Relaxed structures: Ba3Au2Zn2As4

In Ba3Au2Zn2As4, one Au atom in 6 was replaced by Mg, Co or Cd. All runs used one cell of 33 atoms, in which the atoms and the lattice relaxed.

Ba3Au2Zn2As4 (P-3m1), relaxed in r2SCAN (VASP):
{"group": "P-3m1", "cell": {"a": 4.48, "c": 16.664}, "sites": [["As", "2d", "1/3", "2/3", 0.1391], ["As", "2d", "1/3", "2/3", 0.5966], ["Au", "2d", "1/3", "2/3", 0.8602], ["Ba", "1a", 0, 0, 0], ["Ba", "2c", 0, 0, 0.2796], ["Zn", "2d", "1/3", "2/3", 0.4436]]}

Ba3Au2Zn2As4 (P-3m1), relaxed in PBEsol (GPAW):
{"group": "P-3m1", "cell": {"a": 4.449, "c": 16.47}, "sites": [["As", "2d", "1/3", "2/3", 0.139], ["As", "2d", "1/3", "2/3", 0.5971], ["Au", "2d", "1/3", "2/3", 0.8592], ["Ba", "1a", 0, 0, 0], ["Ba", "2c", 0, 0, 0.2799], ["Zn", "2d", "1/3", "2/3", 0.4427]]}

Mg substituting for Au in Ba3Au2Zn2As4 (P-3m1), 1 in 6, spin-polarized, relaxed in r2SCAN (VASP):
{"group": "P31m", "cell": {"a": 7.779, "c": 16.685}, "sites": [["As", "1a", 0, 0, 0.4012], ["As", "1a", 0, 0, 0.8667], ["As", "2b", "1/3", "2/3", 0.4052], ["As", "2b", "1/3", "2/3", 0.8578], ["As", "3c", 0, 0.3293, 0.1399], ["As", "3c", 0, 0.3327, 0.5967], ["Au", "2b", "1/3", "2/3", 0.1389], ["Au", "3c", 0, 0.3312, 0.8591], ["Ba", "3c", 0, 0.654, 0.9943], ["Ba", "3c", 0, 0.6569, 0.2826], ["Ba", "3c", 0, 0.6666, 0.7218], ["Mg", "1a", 0, 0, 0.1375], ["Zn", "1a", 0, 0, 0.5567], ["Zn", "2b", "1/3", "2/3", 0.5577], ["Zn", "3c", 0, 0.3318, 0.4452]]}

Mg substituting for Au in Ba3Au2Zn2As4 (P-3m1), 1 in 6, spin-polarized, relaxed in PBEsol (GPAW):
{"group": "P31m", "cell": {"a": 7.727, "c": 16.48}, "sites": [["As", "1a", 0, 0, 0.4004], ["As", "1a", 0, 0, 0.869], ["As", "2b", "1/3", "2/3", 0.405], ["As", "2b", "1/3", "2/3", 0.8574], ["As", "3c", 0, 0.3312, 0.1403], ["As", "3c", 0, 0.3328, 0.5971], ["Au", "2b", "1/3", "2/3", 0.1394], ["Au", "3c", 0, 0.3313, 0.8583], ["Ba", "3c", 0, 0.6541, 0.9947], ["Ba", "3c", 0, 0.6579, 0.2827], ["Ba", "3c", 0, 0.6665, 0.7212], ["Mg", "1a", 0, 0, 0.1371], ["Zn", "1a", 0, 0, 0.5573], ["Zn", "2b", "1/3", "2/3", 0.5592], ["Zn", "3c", 0, 0.3313, 0.4437]]}

Co substituting for Au in Ba3Au2Zn2As4 (P-3m1), 1 in 6, spin-polarized, relaxed in PBEsol (GPAW):
{"group": "P31m", "cell": {"a": 7.604, "c": 16.649}, "sites": [["As", "1a", 0, 0, 0.4042], ["As", "1a", 0, 0, 0.8597], ["As", "2b", "1/3", "2/3", 0.4035], ["As", "2b", "1/3", "2/3", 0.8611], ["As", "3c", 0, 0.3081, 0.1396], ["As", "3c", 0, 0.3335, 0.5964], ["Au", "2b", "1/3", "2/3", 0.141], ["Au", "3c", 0, 0.3334, 0.8592], ["Ba", "3c", 0, 0.6668, 0.7188], ["Ba", "3c", 0, 0.6673, 0.0017], ["Ba", "3c", 0, 0.6677, 0.2798], ["Co", "1a", 0, 0, 0.1406], ["Zn", "1a", 0, 0, 0.5566], ["Zn", "2b", "1/3", "2/3", 0.5565], ["Zn", "3c", 0, 0.3336, 0.4427]]}

Cd substituting for Au in Ba3Au2Zn2As4 (P-3m1), 1 in 6, spin-polarized, relaxed in r2SCAN (VASP):
{"group": "P31m", "cell": {"a": 7.791, "c": 16.676}, "sites": [["As", "1a", 0, 0, 0.4024], ["As", "1a", 0, 0, 0.8645], ["As", "2b", "1/3", "2/3", 0.4047], ["As", "2b", "1/3", "2/3", 0.8585], ["As", "3c", 0, 0.333, 0.5969], ["As", "3c", 0, 0.3368, 0.1397], ["Au", "2b", "1/3", "2/3", 0.1392], ["Au", "3c", 0, 0.332, 0.8591], ["Ba", "3c", 0, 0.6586, 0.9944], ["Ba", "3c", 0, 0.6607, 0.2825], ["Ba", "3c", 0, 0.6666, 0.7218], ["Cd", "1a", 0, 0, 0.1375], ["Zn", "1a", 0, 0, 0.5568], ["Zn", "2b", "1/3", "2/3", 0.5575], ["Zn", "3c", 0, 0.3327, 0.4454]]}

Cd substituting for Au in Ba3Au2Zn2As4 (P-3m1), 1 in 6, spin-polarized, relaxed in PBEsol (GPAW):
{"group": "P31m", "cell": {"a": 7.701, "c": 16.608}, "sites": [["As", "1a", 0, 0, 0.4028], ["As", "1a", 0, 0, 0.8619], ["As", "2b", "1/3", "2/3", 0.405], ["As", "2b", "1/3", "2/3", 0.8574], ["As", "3c", 0, 0.3331, 0.5965], ["As", "3c", 0, 0.3366, 0.1408], ["Au", "2b", "1/3", "2/3", 0.1398], ["Au", "3c", 0, 0.3326, 0.8595], ["Ba", "3c", 0, 0.6603, 0.9968], ["Ba", "3c", 0, 0.6621, 0.283], ["Ba", "3c", 0, 0.6668, 0.7195], ["Cd", "1a", 0, 0, 0.1374], ["Zn", "1a", 0, 0, 0.557], ["Zn", "2b", "1/3", "2/3", 0.558], ["Zn", "3c", 0, 0.3324, 0.4439]]}
